Relaxed surfaces of La2Rh3Al (R-3m)

Miller indices refer to the conventional cell with roughly a = 5.8 Å, c = 11.9 Å. A slab's termination, or an adsorbate's site, needn't be the most stable one. Unless it was free, the lattice is the bulk crystal's, which may come from another functional.

A (10-11) slab with AlLa2Rh2 beyond the crystal's formula (Al3La6Rh8), relaxed in r2SCAN:
17
Lattice="5.1677 0 0 -1.8974 4.8068 0 0 0 28.2745" pbc="T T F"
La -0.914 4.138 7.869
Al 3.336 1.246 9.463
Rh 0.738 1.291 9.482
Rh 2.341 3.647 9.482
La 0.033 3.493 11.202
Rh 2.382 1.895 11.816
La 4.679 0.332 12.454
Rh 2.322 0.178 14.137
Al 1.373 2.582 14.137
Rh 3.957 2.582 14.137
La 5.132 0.025 15.82
Rh 0.364 3.268 16.458
La 2.712 1.671 17.072
Rh 0.405 1.517 18.793
Al -0.591 3.918 18.811
Rh 2.008 3.873 18.793
La 3.66 1.026 20.406

A (10-11) slab with AlLa4Rh beyond the crystal's formula (Al6La14Rh16), relaxed in r2SCAN:
36
Lattice="5.8137 0 0 0 8.5452 0 0 0 30.7866" pbc="T T F"
La 0 4.545 8.63
La 0 8.14 8.687
La 2.907 2.071 9.134
Al 2.907 6.416 10.472
Rh 1.525 4.205 10.704
Rh 4.289 4.205 10.704
Rh 1.497 0.036 10.753
Rh 4.317 0.036 10.753
Al 0 2.125 10.833
La 0 6.251 12.244
La 2.907 1.986 12.589
Rh 0 3.438 13.079
Rh 2.907 7.63 13.061
La 0 0.579 13.73
La 2.907 4.996 13.691
Al 2.907 0.317 15.393
Rh 1.443 2.457 15.403
Rh 4.371 2.457 15.403
Al 0 4.59 15.393
Rh 1.443 6.722 15.384
Rh 4.371 6.722 15.384
La 0 0.055 17.057
La 2.907 4.183 17.096
Rh 2.907 1.549 17.726
Rh 0 5.742 17.708
La 2.907 7.194 18.198
La 0 2.929 18.543
Rh 1.497 0.599 20.033
Rh 4.317 0.599 20.033
Al 0 7.055 19.953
Rh 1.525 4.975 20.083
Rh 4.289 4.975 20.083
Al 2.907 2.764 20.314
La 2.907 7.109 21.653
La 0 1.039 22.099
La 0 4.634 22.156

A (10-11) slab with La2 beyond the crystal's formula (Al6La14Rh18), relaxed in r2SCAN:
38
Lattice="5.1677 0 0 -1.3729 9.6135 0 0 0 30.7866" pbc="T T F"
La 3.747 1.74 8.058
Rh 0.727 0.628 8.554
La 1.422 8.104 8.924
La 0.965 3.963 9.087
Rh 2.899 3.61 10.695
Al 3.744 6.02 10.665
Rh -0.645 8.396 10.711
Rh 4.351 1.125 10.774
Al 1.818 1.197 10.754
Rh 1.158 6.036 10.792
La 1.921 8.347 12.428
La 0.048 3.504 12.471
Rh 2.826 1.962 13.059
Rh -0.434 6.735 13.083
La 0.542 0.369 13.698
La 2.467 5.193 13.722
Rh 2.839 0.179 15.378
Rh 1.211 2.582 15.393
Al 3.795 2.582 15.393
Rh -0.417 4.984 15.408
Al 0.525 7.389 15.393
Rh 3.108 7.389 15.393
La 1.88 4.795 17.088
La 3.75 9.584 17.065
Rh -0.404 3.202 17.727
Rh 1.483 8.043 17.704
La 2.374 1.66 18.315
La -0.872 6.43 18.358
Al 0.604 3.966 20.032
Rh 3.238 4.039 20.013
Rh -0.109 8.741 19.995
Rh 4.691 1.554 20.091
Rh 1.694 6.381 20.075
Al 2.473 8.757 20.121
La 1.457 1.201 21.699
La -0.373 6.673 21.863
Rh 1.695 4.535 22.233
La 3.842 3.424 22.729

A (10-11) slab with La4Rh5 beyond the crystal's formula (AlLa6Rh8), relaxed in r2SCAN:
15
Lattice="5.1677 0 0 -1.8974 4.8068 0 0 0 24.9003" pbc="T T F"
La 5.141 0.018 6.888
Rh -0.713 2.292 7.99
Rh 0.876 4.629 7.99
La 1.835 2.267 9.325
Rh 4.209 0.652 10.195
La -0.594 3.92 10.747
Rh 0.686 1.291 12.45
Al 3.27 1.291 12.45
Rh 2.322 3.694 12.45
La 0.07 3.468 14.153
Rh 2.331 1.93 14.706
La 4.705 0.314 15.575
Rh 2.086 0.289 16.91
Rh 3.767 2.76 16.91
La 1.4 2.563 18.013
